Relaxed surfaces of CuAu4Be (P4/mmm)

Miller indices refer to the conventional cell with roughly a = 2.9 Å, c = 10.7 Å. A slab's termination, or an adsorbate's site, needn't be the most stable one. Unless it was free, the lattice is the bulk crystal's, which may come from another functional.

A (001) slab (4 Au, 1 Be and 1 Cu atoms), relaxed in RPBE with the first 2 atoms held:
6
Lattice="2.9313 0 0 0 2.9313 0 0 0 22.9802" pbc="T T F"
Au 0 0 10.055
Au 1.466 1.466 12.291
Au 0 0 7.065
Be 1.466 1.466 8.473
Cu 0 0 14.105
Au 1.466 1.466 15.864

A (001) slab with CO2H added as an adsorbate (16 Au, 4 Be, 1 C, 4 Cu, 1 H and 2 O atoms), relaxed in RPBE with the first 12 atoms held:
28
Lattice="5.8626 0 0 0 5.8626 0 0 0 22.9802" pbc="T T F"
Au 1.466 1.466 5.866
Au 4.397 1.466 5.866
Au 1.466 4.397 5.866
Au 4.397 4.397 5.866
Cu 0 0 7.625
Cu 2.931 0 7.625
Cu 0 2.931 7.625
Cu 2.931 2.931 7.625
Au 1.466 1.466 9.439
Au 4.397 1.466 9.439
Au 1.466 4.397 9.439
Au 4.397 4.397 9.439
Au 2.931 0.001 11.619
Au 0 2.925 11.643
Au 0 5.857 11.647
Au 2.931 2.929 11.962
Be 1.427 1.433 13.24
Be 4.436 1.433 13.24
Be 1.414 4.404 13.232
Be 4.449 4.404 13.232
Au 0 2.915 14.644
Au 0 5.85 14.647
Au 2.931 5.823 14.571
Au 2.931 2.913 14.892
C 2.931 2.643 17.032
H 2.931 4.553 17.277
O 2.931 1.532 17.504
O 2.931 3.741 17.821

A (001) slab with CO2H added as an adsorbate (16 Au, 4 Be, 1 C, 4 Cu, 1 H and 2 O atoms), relaxed in RPBE with the first 12 atoms held:
28
Lattice="5.8626 0 0 0 5.8626 0 0 0 22.9802" pbc="T T F"
Au 1.466 1.466 5.866
Au 4.397 1.466 5.866
Au 1.466 4.397 5.866
Au 4.397 4.397 5.866
Cu 0 0 7.625
Cu 2.931 0 7.625
Cu 0 2.931 7.625
Cu 2.931 2.931 7.625
Au 1.466 1.466 9.439
Au 4.397 1.466 9.439
Au 1.466 4.397 9.439
Au 4.397 4.397 9.439
Au 2.939 2.933 11.646
Au 5.86 2.933 11.635
Au 2.9 0.002 11.754
Au 5.847 0.002 11.777
Be 1.456 1.495 13.243
Be 1.455 4.374 13.242
Be 4.354 1.396 13.294
Be 4.355 4.474 13.295
Au 2.92 2.935 14.617
Au 5.824 2.936 14.593
Au 5.831 0.005 14.747
Au 2.896 0.004 14.769
O 0.242 0.005 17.04
O 2.542 5.853 17.071
C 1.386 5.858 17.587
H 1.368 5.853 18.699

A (001) slab with CO2H added as an adsorbate (16 Au, 4 Be, 1 C, 4 Cu, 1 H and 2 O atoms), relaxed in RPBE with the first 16 atoms held:
28
Lattice="5.8626 0 0 0 5.8626 0 0 0 22.9802" pbc="T T F"
Au 0 0 5.815
Au 2.931 0 5.815
Au 0 2.931 5.815
Au 2.931 2.931 5.815
Be 1.466 1.466 7.223
Be 4.397 1.466 7.223
Be 1.466 4.397 7.223
Be 4.397 4.397 7.223
Au 0 0 8.805
Au 2.931 0 8.805
Au 0 2.931 8.805
Au 2.931 2.931 8.805
Au 1.466 1.466 11.041
Au 4.397 1.466 11.041
Au 1.466 4.397 11.041
Au 4.397 4.397 11.041
Cu 2.931 0.067 12.849
Cu 2.931 2.864 12.849
Cu 0 0.106 12.867
Cu 0 2.824 12.868
Au 1.458 4.396 14.499
Au 4.404 4.396 14.499
Au 1.463 1.466 14.731
Au 4.4 1.466 14.731
O 1.78 1.448 17.012
O 4.082 1.448 17.012
C 2.931 1.443 17.541
H 2.931 1.433 18.654
